Relaxed surfaces of Ta7Cu3O19 (P-1)

Miller indices refer to the conventional cell with roughly a = 6.2 Å, b = 6.2 Å, c = 10.3 Å, alpha = 95.8°, beta = 95.8°, gamma = 120.0°. A slab's termination, or an adsorbate's site, needn't be the most stable one. Unless it was free, the lattice is the bulk crystal's, which may come from another functional.

A (01-1) slab (9 Cu, 57 O and 21 Ta atoms), relaxed in r2SCAN+U with the first 39 atoms held:
87
Lattice="6.4588 0 0 -2.2863 10.7006 0 0 0 29.8175" pbc="T T F"
O 5.469 2.939 11.881
O 3.363 5.058 11.963
O 0.953 5.076 12.164
Ta 5.388 4.79 12.352
Cu -0.614 8.121 12.423
Cu 2.615 8.121 12.423
Ta 2.128 0.752 12.493
O 0.104 0.465 12.681
O 4.153 0.483 12.882
O 2.047 2.603 12.964
O -1.267 6.587 13.293
Ta 2.183 4.365 13.682
O 4.182 4.108 13.935
O 3.568 8.825 13.885
O 2.039 0.085 14.265
Ta 5.446 0.106 14.317
O 0.203 4.367 14.253
O 2.563 6.266 14.396
O 5.392 1.911 14.909
Cu 1.019 7.261 14.909
Ta 4.249 7.261 14.909
O -0.524 8.256 15.422
Ta 5.338 3.716 15.5
O 2.286 3.737 15.553
O 1.835 10.156 15.564
O 4.93 5.698 15.933
O -2.143 10.415 15.883
Ta -0.144 10.158 16.135
O 3.306 7.935 16.525
O 2.278 1.219 16.854
O 0.172 3.339 16.936
O 4.221 3.357 17.136
Ta 2.197 3.07 17.325
Cu -0.576 6.401 17.395
Cu 2.653 6.401 17.395
Ta 3.109 9.733 17.466
O 1.085 9.446 17.654
O 5.314 0.883 17.936
O -1.325 9.464 17.854
O 4.819 1.575 6.568
Cu 2.278 10.5 7.185
O 5.255 4.588 7.623
Ta 5.621 2.684 7.742
O 0.983 2.242 7.851
O 1.934 8.854 8.073
O 2.66 0.102 8.921
Ta -0.978 6.061 8.894
O 0.896 5.818 8.952
O -0.662 8.008 9.18
O 4.997 2.066 9.342
O 3.575 6.264 9.321
Ta 2.103 1.855 9.42
Ta 1.063 9.066 9.635
O 2.363 3.739 9.744
Cu 4.284 8.992 9.976
Ta 2.192 5.565 10.398
O 2.727 10.072 10.406
O -0.968 5.255 10.532
O 0.758 1.357 10.553
O 1.719 7.532 10.836
O 3.292 1.507 10.989
Ta 5.241 1.162 11.233
O -0.041 9.71 11.476
O 2.009 4.912 18.262
Ta 5.456 2.607 18.562
O 0.958 2.542 19.05
O 0.221 7.119 18.961
O 3.46 2.632 19.195
O 3.038 8.95 19.151
Cu 3.694 5.159 19.316
Ta -0.032 9.192 19.452
O 5.474 4.373 19.605
Ta 0.527 5.476 20.021
O 2.26 0.378 20.105
O 5.459 1.381 20.208
O -1.436 8.835 20.598
Ta 2.229 2.19 20.663
O 1.907 4.211 20.848
O 1.256 8.842 20.826
Ta 3.149 8.788 21.12
Cu 2.809 5.628 21.593
O 0.073 6.118 21.558
Ta 5.447 1.418 21.959
O 3.693 2.212 22.008
O 0.733 2.097 22.064
O 3.296 7.275 22.083
O 3.186 10.299 22.359

A (010) slab (18 Cu, 114 O and 42 Ta atoms), relaxed in r2SCAN+U with the first 66 atoms held:
174
Lattice="12.6782 0 0 1.3075 15.6892 0 0 0 25.3326" pbc="T T F"
O 1.815 2.062 11.013
O 10.703 7.292 11.013
O 6.913 12.522 11.013
O 7.161 4.978 11.156
O 3.371 10.208 11.156
O 12.259 15.437 11.156
O 9.629 1.766 11.323
O 5.838 6.995 11.323
O 2.048 12.225 11.323
Ta 8.312 3.311 11.627
O 9.839 4.66 11.579
Ta 4.522 8.54 11.627
O 6.049 9.89 11.579
Ta 13.41 13.77 11.627
O 2.259 15.12 11.579
O 2.4 4.626 11.838
O 11.288 9.856 11.838
O 7.498 15.085 11.838
O 4.164 2.841 11.991
O 13.052 8.071 11.991
O 9.261 13.301 11.991
O 6.864 2.161 12.111
O 3.074 7.391 12.111
O 11.962 12.621 12.111
Ta 5.254 1.162 12.336
Ta 1.464 6.392 12.336
Ta 10.352 11.622 12.336
O 3.404 0.291 12.633
O 12.292 5.521 12.633
O 8.502 10.75 12.633
Ta 1.509 0.999 12.666
O 12.292 1.708 12.699
Cu 12.292 3.614 12.666
Ta 10.397 6.229 12.666
O 8.501 6.938 12.699
Cu 8.502 8.844 12.666
Ta 6.607 11.459 12.666
O 4.711 12.168 12.699
Cu 4.712 14.074 12.666
Ta 10.442 0.837 12.996
Ta 6.652 6.066 12.996
Ta 2.862 11.296 12.996
O 5.042 5.068 13.221
O 1.252 10.297 13.221
O 10.14 15.527 13.221
O 7.742 4.388 13.342
O 3.952 9.617 13.342
O 12.84 14.847 13.342
O 9.506 2.603 13.495
O 5.715 7.833 13.495
O 1.925 13.062 13.495
Ta 3.594 3.918 13.706
Ta 12.482 9.148 13.706
Ta 8.691 14.377 13.706
O 2.067 2.568 13.754
O 10.955 7.798 13.754
O 7.165 13.028 13.754
O 6.067 0.233 14.009
O 2.277 5.463 14.009
O 11.165 10.693 14.009
O 4.744 2.251 14.176
O 0.954 7.481 14.176
O 9.842 12.71 14.176
O 10.091 5.166 14.319
O 6.3 10.396 14.319
O 2.51 15.626 14.319
O 11.699 2.148 6.378
Cu 12.455 0.457 6.723
O 4.739 12.763 6.86
O 9.044 3.734 7.002
O 1.676 14.371 7.088
Ta 10.731 2.964 7.65
O 6.154 1.596 7.696
O 2.086 6.739 7.731
Cu 6.324 11.828 7.716
O 11.344 12.17 7.673
Ta 3.427 13.545 7.811
Ta 7.58 2.912 7.992
O 5.151 7.04 8.022
O 1.771 12.133 8.03
Ta 12.795 13.34 8.023
O 9.229 1.577 8.067
Ta 3.553 7.887 8.211
O 6.617 4.477 8.259
O 11.718 4.64 8.28
O 3.257 9.801 8.325
O 7.957 10.785 8.274
O 11.96 15.012 8.359
O 4.269 15.24 8.356
Ta 4.707 0.767 8.7
Ta 0.689 5.836 8.732
Ta 9.747 11.36 8.674
O 9.053 13.145 8.846
O 3.543 2.236 8.86
O 12.288 7.43 8.867
O 10.761 9.66 9.034
O 1.705 4.212 9.116
O 7.61 6.966 9.112
O 6.833 14.683 9.123
O 11.295 2.022 9.234
O 3.696 12.562 9.394
Ta 6.246 5.889 9.622
Ta 9.867 0.552 9.715
Ta 2.336 10.963 9.678
O 8.012 2.96 9.761
O 13.465 9.954 9.845
Cu 6.95 10.25 9.846
O 12.996 13.228 9.813
O 4.447 4.848 9.859
Cu 10.748 4.841 9.926
Cu 3.176 15.597 9.927
Cu 0.251 2.156 10.039
Cu 9.175 7.241 9.954
O 3.721 7.887 9.967
O 9.524 15.454 10.001
Cu 5.358 12.577 10.081
Ta 3.136 3.621 10.309
Ta 11.892 8.764 10.28
Ta 8.19 14.034 10.335
O 5.174 1.146 10.392
O 1.13 6.255 10.432
O 9.898 11.46 10.471
O 7.002 6.201 14.837
O 3.283 11.488 14.814
O 10.718 0.948 14.887
Ta 8.778 3.646 15.048
Ta 5.012 8.906 15.073
Ta 13.812 14.072 15.069
Cu 7.835 10.272 15.336
O 7.49 2.244 15.354
Cu 11.58 5.168 15.4
O 3.498 7.646 15.437
Cu 9.871 7.76 15.377
O 13.232 9.788 15.388
Cu 6.145 13.022 15.372
O 9.465 14.98 15.376
Cu 4.046 15.578 15.373
Cu 1.318 2.015 15.489
O 4.09 4.398 15.493
O 12.368 12.981 15.49
Ta 5.785 1.397 15.732
Ta 1.91 6.726 15.736
Ta 10.676 11.82 15.836
O 9.4 10.585 16.146
O 10.211 3.026 16.193
O 0.522 5.272 16.223
O 4.248 0.339 16.279
O 6.158 8.059 16.276
O 2.395 13.331 16.26
O 8.083 4.68 16.489
O 4.436 10.048 16.476
O 13.538 15.48 16.454
Ta 11.182 1.37 16.596
Ta 7.262 6.447 16.632
Ta 3.579 11.797 16.594
O 8.806 7.371 16.874
O 5.098 12.763 16.876
O 12.832 2.47 17.006
O 5.394 2.804 17.011
O 1.085 7.928 17.061
Ta 9.637 15.047 17.138
Cu 3.176 1.574 17.237
Ta 13.366 9.824 17.163
O 9.972 13.176 17.153
O 6.709 0.232 17.263
Ta 4.377 4.406 17.287
O 2.699 5.558 17.272
O 11.789 10.799 17.277
O 9.77 0.511 17.622
Ta 1.172 4.095 17.645
O 5.723 5.623 17.738
O 2.114 10.892 17.683
O 2.935 3.244 18.15
O 0.4 4.556 19.108
